Relaxed structures from a DFT study of Ni(CH2CHCH) adsorbed on Al/Ni-terminated NiAl(110) precovered with 6.4 Al(CH3) per nm²

They can include metastable forms and reference structures, such as a clean host or a free molecule. Learned potentials proposed many of the starting structures, and made any amorphous part.

A slab (Al38C9H22Ni33), relaxed in rev-vdW-DF2 with the first 32 atoms held:
102
Lattice="9.9787 0 0 -3.3262 9.408 0 0 0 25" pbc="T T F"
Ni 0 0 6
Al 2.495 0 6
Ni 4.989 0 6
Al 7.484 0 6
Al -0.832 2.352 6
Ni 1.663 2.352 6
Al 4.158 2.352 6
Ni 6.652 2.352 6
Ni -1.663 4.704 6
Al 0.832 4.704 6
Ni 3.326 4.704 6
Al 5.821 4.704 6
Al -2.495 7.056 6
Ni 0 7.056 6
Al 2.495 7.056 6
Ni 4.989 7.056 6
Al 0.832 1.176 8.037
Ni 3.326 1.176 8.037
Al 5.821 1.176 8.037
Ni 8.316 1.176 8.037
Ni 0 3.528 8.037
Al 2.495 3.528 8.037
Ni 4.989 3.528 8.037
Al 7.484 3.528 8.037
Al -0.832 5.88 8.037
Ni 1.663 5.88 8.037
Al 4.158 5.88 8.037
Ni 6.653 5.88 8.037
Ni -1.663 8.232 8.037
Al 0.832 8.232 8.037
Ni 3.326 8.232 8.037
Al 5.821 8.232 8.037
Ni 1.693 2.37 10.05
Al 5.786 4.689 10.034
Ni 8.291 4.681 10.043
Ni -0.015 7.019 10.046
Ni 5.002 0.032 10.053
Al 7.491 0.007 10.091
Al -0.807 2.345 10.083
Al 4.175 2.392 10.057
Ni 6.682 2.365 10.053
Al 0.821 4.696 10.086
Ni 3.298 4.728 10.1
Al -2.499 7.075 10.064
Al 2.473 7.065 10.079
Ni 4.958 7.061 10.061
Al -0.844 9.394 10.062
Ni 6.644 9.394 10.093
Ni 3.363 1.229 12.001
Al 5.874 1.281 12.049
Ni 6.577 5.853 11.954
Al 0.718 8.227 12.009
Al 0.95 1.132 12.056
Al 2.482 3.544 12.136
Al 7.519 3.511 12.106
Al -0.929 5.878 12.07
Al 4.085 5.931 12.139
Ni 3.292 8.225 12.129
Ni 8.44 1.135 12.185
Ni 0.008 3.521 12.192
Ni 4.958 3.632 12.195
Ni 1.58 5.925 12.191
Ni -1.709 8.185 12.19
Al 5.794 8.184 12.156
Ni 4.914 0.004 13.766
Al 5.959 4.819 13.981
Al 7.287 0.194 14.08
Al -0.561 2.165 14.058
Al 4.174 2.284 14.062
Al 0.703 4.761 14.063
Al 2.196 7.182 14.221
C -1.613 7.687 14.195
H -1.475 6.576 14.26
H -2.658 7.796 14.535
C -0.709 8.256 15.219
C 0.621 8.543 15.175
C 0.22 1.709 15.817
H 3.324 5.438 15.792
C 3.206 6.531 15.809
H 4.214 6.972 15.848
H 0.312 0.613 15.875
H 1.229 2.137 15.889
C 6.45 4.918 15.888
C 3.933 2.53 16.018
C 0.358 4.918 16.013
C 7.346 0.36 16.072
H 7.084 5.794 16.09
H 7.021 4.017 16.17
H -1.206 8.395 16.197
H 1.044 8.8 16.164
H 3.484 3.488 16.317
H -0.596 4.443 16.282
H 0.308 5.976 16.31
H 7.352 1.421 16.37
H 3.303 1.712 16.397
H 4.911 2.45 16.519
H 5.568 4.97 16.542
H 3.125 9.305 16.51
H 4.904 9.291 16.519
H 1.152 4.435 16.601
H -0.358 2.05 16.686
H 2.692 6.793 16.747

A slab (Al38C9H22Ni33), relaxed in rev-vdW-DF2 with the first 32 atoms held:
102
Lattice="9.9787 0 0 -3.3262 9.408 0 0 0 25" pbc="T T F"
Ni 0 0 6
Al 2.495 0 6
Ni 4.989 0 6
Al 7.484 0 6
Al -0.832 2.352 6
Ni 1.663 2.352 6
Al 4.158 2.352 6
Ni 6.652 2.352 6
Ni -1.663 4.704 6
Al 0.832 4.704 6
Ni 3.326 4.704 6
Al 5.821 4.704 6
Al -2.495 7.056 6
Ni 0 7.056 6
Al 2.495 7.056 6
Ni 4.989 7.056 6
Al 0.832 1.176 8.037
Ni 3.326 1.176 8.037
Al 5.821 1.176 8.037
Ni 8.316 1.176 8.037
Ni 0 3.528 8.037
Al 2.495 3.528 8.037
Ni 4.989 3.528 8.037
Al 7.484 3.528 8.037
Al -0.832 5.88 8.037
Ni 1.663 5.88 8.037
Al 4.158 5.88 8.037
Ni 6.653 5.88 8.037
Ni -1.663 8.232 8.037
Al 0.832 8.232 8.037
Ni 3.326 8.232 8.037
Al 5.821 8.232 8.037
Ni -1.639 4.712 10.045
Al 0.874 4.737 10.013
Al 2.466 7 10.027
Ni 5.001 7.046 10.037
Ni -0.012 7.097 10.044
Al 4.161 9.406 10.036
Ni 0 0.003 10.118
Al 2.479 0.019 10.115
Ni 1.674 2.342 10.067
Al 4.171 2.329 10.085
Al 9.139 2.334 10.083
Ni 6.649 2.368 10.094
Ni 3.379 4.666 10.056
Al 5.855 4.702 10.079
Al -2.498 7.067 10.093
Ni 1.639 9.378 10.073
Ni 0.137 3.61 11.937
Ni 3.285 8.126 11.914
Al -0.79 5.893 12.028
Al 4.152 5.868 12.018
Ni 8.185 1.028 12.12
Al 5.859 1.095 12.086
Al 0.725 1.261 12.149
Al 2.576 3.502 12.105
Ni 5.03 3.513 12.142
Al 7.592 3.545 12.123
Al 0.793 8.225 12.14
Ni 3.394 1.196 12.23
Ni 1.647 5.824 12.24
Ni 6.691 5.854 12.192
Al 5.768 8.191 12.168
Ni -1.727 8.302 12.208
Ni -0.824 2.507 13.801
C 6.881 1.208 13.915
Al 5.543 4.877 14.034
Al -2.253 6.901 14.047
Al 2.619 7.075 13.967
Al 2.307 0.203 14.079
Al 4.727 2.039 14.139
Al 0.709 4.401 14.095
H 7.032 0.214 14.353
C 7.48 2.227 14.784
H 6.994 3.22 14.829
C 8.537 2.048 15.695
H 8.91 1.043 15.916
C -1.713 6.54 15.922
C 2.647 7.622 15.863
C 1.822 0.37 15.991
C 1.279 4.467 15.997
C 5.29 5.256 15.968
C 4.597 2.018 16.117
H 2.377 4.432 16.065
H -1.657 5.455 16.102
H -0.72 6.97 16.12
H 1.671 8.07 16.12
H 3.418 8.382 16.063
H 1.713 1.435 16.242
H 5.281 6.34 16.158
H -2.472 9.288 16.175
H 4.341 4.838 16.33
H 4.622 0.973 16.463
H 3.684 2.483 16.512
H 8.714 2.8 16.467
H 0.879 3.594 16.532
H 0.94 5.372 16.52
H 2.817 6.777 16.542
H 5.465 2.526 16.56
H 6.094 4.817 16.577
H -2.41 6.964 16.659
H -0.769 9.34 16.68

A slab (Al38C9H22Ni33), relaxed in rev-vdW-DF2 with the first 32 atoms held:
102
Lattice="9.9787 0 0 -3.3262 9.408 0 0 0 25" pbc="T T F"
Ni 0 0 6
Al 2.495 0 6
Ni 4.989 0 6
Al 7.484 0 6
Al -0.832 2.352 6
Ni 1.663 2.352 6
Al 4.158 2.352 6
Ni 6.652 2.352 6
Ni -1.663 4.704 6
Al 0.832 4.704 6
Ni 3.326 4.704 6
Al 5.821 4.704 6
Al -2.495 7.056 6
Ni 0 7.056 6
Al 2.495 7.056 6
Ni 4.989 7.056 6
Al 0.832 1.176 8.037
Ni 3.326 1.176 8.037
Al 5.821 1.176 8.037
Ni 8.316 1.176 8.037
Ni 0 3.528 8.037
Al 2.495 3.528 8.037
Ni 4.989 3.528 8.037
Al 7.484 3.528 8.037
Al -0.832 5.88 8.037
Ni 1.663 5.88 8.037
Al 4.158 5.88 8.037
Ni 6.653 5.88 8.037
Ni -1.663 8.232 8.037
Al 0.832 8.232 8.037
Ni 3.326 8.232 8.037
Al 5.821 8.232 8.037
Al 9.141 2.322 10.049
Ni 1.699 2.362 10.037
Ni -1.656 4.695 10.028
Al 0.868 4.728 10.018
Ni -0.025 7.067 10.043
Al 2.477 0.007 10.075
Al 7.482 0.018 10.08
Al 4.186 2.367 10.077
Ni 6.66 2.394 10.07
Ni 3.355 4.696 10.09
Al 5.826 4.717 10.1
Al 2.474 7.036 10.058
Al 7.453 7.045 10.069
Ni 4.967 7.065 10.077
Ni 1.636 9.394 10.085
Ni 6.622 9.388 10.1
Ni 0.076 3.536 11.908
Al -0.832 5.841 12.003
Ni 3.268 8.209 12.016
Al 0.838 1.225 12.073
Ni 3.364 1.229 12.089
Al 5.914 1.189 12.053
Al 2.553 3.498 12.14
Al 7.565 3.527 12.142
Al 4.14 5.895 12.102
Al 0.709 8.13 12.095
Ni -1.8 8.268 12.103
Ni 8.349 1.227 12.162
Ni 5.06 3.516 12.245
Ni 1.686 5.806 12.175
Ni 6.646 5.888 12.203
Al 5.721 8.257 12.198
Ni 4.939 0.01 13.795
Al 0.661 4.599 13.943
Al 2.496 0.064 14.029
Al -2.211 6.942 14.016
C 8.163 1.887 14.119
Al 5.723 4.842 14.098
Al 2.455 7.162 14.066
H 7.898 2.982 14.209
Al 4.501 2.247 14.29
H 9.216 1.906 14.432
C 6.074 0.757 15.14
C 7.355 1.21 15.166
H 0.358 0.062 15.509
C 1.342 0.55 15.586
H 1.175 1.635 15.564
C 0.398 4.235 15.862
C -1.588 6.908 15.901
H -0.611 3.832 16.042
C 2.745 6.87 16.005
H -0.569 7.321 15.985
H 5.697 0.445 16.131
H 7.892 1.134 16.128
C 3.822 2.668 16.115
C 5.763 5.167 16.05
H 1.117 3.488 16.225
H 3.17 3.548 16.188
H 2.844 5.819 16.306
H -1.571 5.882 16.283
H 5.976 6.216 16.286
H 3.654 7.412 16.309
H 3.28 1.802 16.514
H 6.534 4.545 16.534
H 4.8 4.916 16.504
H 0.525 5.139 16.471
H 1.773 0.299 16.566
H 1.901 7.305 16.564
H -2.242 7.5 16.555
H 4.693 2.83 16.765

A slab (Al38C9H22Ni33), relaxed in rev-vdW-DF2 with the first 32 atoms held:
102
Lattice="9.9787 0 0 -3.3262 9.408 0 0 0 25" pbc="T T F"
Ni 0 0 6
Al 2.495 0 6
Ni 4.989 0 6
Al 7.484 0 6
Al -0.832 2.352 6
Ni 1.663 2.352 6
Al 4.158 2.352 6
Ni 6.652 2.352 6
Ni -1.663 4.704 6
Al 0.832 4.704 6
Ni 3.326 4.704 6
Al 5.821 4.704 6
Al -2.495 7.056 6
Ni 0 7.056 6
Al 2.495 7.056 6
Ni 4.989 7.056 6
Al 0.832 1.176 8.037
Ni 3.326 1.176 8.037
Al 5.821 1.176 8.037
Ni 8.316 1.176 8.037
Ni 0 3.528 8.037
Al 2.495 3.528 8.037
Ni 4.989 3.528 8.037
Al 7.484 3.528 8.037
Al -0.832 5.88 8.037
Ni 1.663 5.88 8.037
Al 4.158 5.88 8.037
Ni 6.653 5.88 8.037
Ni -1.663 8.232 8.037
Al 0.832 8.232 8.037
Ni 3.326 8.232 8.037
Al 5.821 8.232 8.037
Al 4.136 2.35 10.035
Al 2.462 7.039 10.004
Ni 4.95 7.045 9.984
Ni -0.007 7.107 10.019
Al 4.122 9.396 10.005
Ni -0.008 0.035 10.099
Al 2.459 0.018 10.078
Ni 4.981 0.021 10.088
Ni 1.625 2.349 10.143
Ni 6.624 2.336 10.086
Al -0.839 2.372 10.113
Ni -1.655 4.713 10.108
Al 0.835 4.701 10.075
Ni 3.363 4.719 10.058
Al 5.867 4.734 10.086
Al 7.468 7.059 10.096
Ni 3.265 8.127 11.936
Ni 8.159 0.992 11.992
Ni 3.271 1.247 12.038
Ni 5.017 3.486 11.978
Al -0.757 6.04 12.027
Al 5.786 8.155 11.992
Al 7.52 3.421 12.098
Al 2.579 3.598 12.131
Ni 1.702 5.93 12.051
Al 4.236 5.872 12.089
Al 0.785 8.29 12.085
Ni -1.727 8.338 12.2
Al 0.646 1.237 12.257
Ni 0.117 3.777 12.276
Al 5.701 1.143 12.389
Ni 6.812 5.777 12.404
C 7.185 0.774 13.81
Ni 8.859 2.287 13.904
Al 2.481 7.034 13.943
Al 2.548 0.185 14.019
Al 5.63 4.496 14.01
Al 7.316 7.284 14.124
H 4.291 9.207 14.088
Al -1.26 4.622 14.215
Al 1.073 2.894 14.379
C 7.278 1.678 14.94
H 6.504 2.433 15.09
C 8.389 1.683 15.822
H 5.569 8.04 15.814
C 3.075 0.149 15.931
C 2.609 7.319 15.884
C 6.605 7.681 15.929
H 8.983 0.778 15.963
C 5.374 4.33 15.967
C -0.877 5.497 15.971
H -0.823 6.596 15.979
H 3.987 0.756 16.059
C 1.973 3.412 16.058
H 2.231 4.481 16.08
H 2.615 8.402 16.088
H 2.896 2.843 16.219
H 4.902 3.374 16.234
H 0.099 5.127 16.316
H 4.724 5.133 16.345
H 3.537 6.897 16.298
H -0.02 8.537 16.271
H 1.763 6.874 16.43
H 6.33 4.394 16.509
H -2.8 8.46 16.453
H 2.301 0.559 16.596
H 6.575 6.793 16.574
H 8.391 2.379 16.665
H -1.626 5.203 16.723
H 1.298 3.201 16.904

A slab (Al38C6H18Ni32), relaxed in rev-vdW-DF2 with the first 32 atoms held:
94
Lattice="9.9787 0 0 -3.3262 9.408 0 0 0 25" pbc="T T F"
Ni 0 0 6
Al 2.495 0 6
Ni 4.989 0 6
Al 7.484 0 6
Al -0.832 2.352 6
Ni 1.663 2.352 6
Al 4.158 2.352 6
Ni 6.652 2.352 6
Ni -1.663 4.704 6
Al 0.832 4.704 6
Ni 3.326 4.704 6
Al 5.821 4.704 6
Al -2.495 7.056 6
Ni 0 7.056 6
Al 2.495 7.056 6
Ni 4.989 7.056 6
Al 0.832 1.176 8.037
Ni 3.326 1.176 8.037
Al 5.821 1.176 8.037
Ni 8.316 1.176 8.037
Ni 0 3.528 8.037
Al 2.495 3.528 8.037
Ni 4.989 3.528 8.037
Al 7.484 3.528 8.037
Al -0.832 5.88 8.037
Ni 1.663 5.88 8.037
Al 4.158 5.88 8.037
Ni 6.653 5.88 8.037
Ni -1.663 8.232 8.037
Al 0.832 8.232 8.037
Ni 3.326 8.232 8.037
Al 5.821 8.232 8.037
Al 7.477 0.002 10.02
Al 4.145 2.341 9.992
Ni 6.639 2.342 10.022
Ni 3.335 4.722 10.039
Al 2.481 7.047 10.041
Ni 4.956 7.076 10.017
Ni 1.665 9.389 10.032
Al 2.479 0.001 10.062
Ni 1.655 2.347 10.087
Al -0.82 2.377 10.107
Ni -1.655 4.727 10.149
Al 0.822 4.694 10.114
Al 5.858 4.741 10.089
Al 7.462 7.042 10.14
Ni -0.008 7.069 10.054
Ni 6.655 9.395 10.089
Ni 4.963 3.447 11.93
Ni 8.252 1.077 11.959
Ni 3.347 1.241 11.974
Ni 3.321 8.234 12.009
Al 0.758 1.22 12.139
Al 7.439 3.351 12.074
Al 2.535 3.579 12.097
Ni 1.735 5.943 12.079
Al 4.234 5.857 12.075
Al -0.754 6.027 12.116
Al 5.77 8.191 12.106
Al 0.828 8.287 12.091
Al 5.79 1.133 12.193
Ni -1.677 8.348 12.181
Ni -0.067 3.655 12.343
Ni 6.74 5.671 12.473
Al 2.562 0.251 13.983
Al 5.536 4.3 14.01
Al 2.64 7.148 13.953
Al 7.395 7.257 14.098
Al -1.48 4.523 14.171
Al 0.969 2.839 14.257
C 3.197 0.066 15.849
C 5.095 3.985 15.903
C 2.725 7.089 15.915
H 4.038 0.756 16.028
H 4.009 3.861 16.02
C 6.909 7.707 15.966
H 0.233 8.449 16.023
H 6.593 8.763 16.015
C 1.398 3.013 16.178
C -1.463 4.609 16.162
H 3.59 6.493 16.244
H 5.583 3.063 16.259
H 1.821 6.628 16.344
H 6.061 7.09 16.302
H 2.825 8.099 16.34
H 2.375 2.571 16.407
H 1.411 4.069 16.485
H 7.621 5.112 16.549
H -0.582 5.163 16.521
H 2.416 0.275 16.593
H 8.552 3.6 16.6
H 5.416 4.807 16.559
H -2.243 7.567 16.677
H 0.645 2.491 16.789
